Relaxed crystal structures

SnO2 (P42/mnm), no spin, relaxed in r2SCAN+U:
{"group": "P4_2/mnm", "cell": {"a": 4.76, "c": 3.201}, "sites": [["Sn", "2a", 0, 0, 0], ["O", "4f", 0.3059, 0.3059, 0]]}
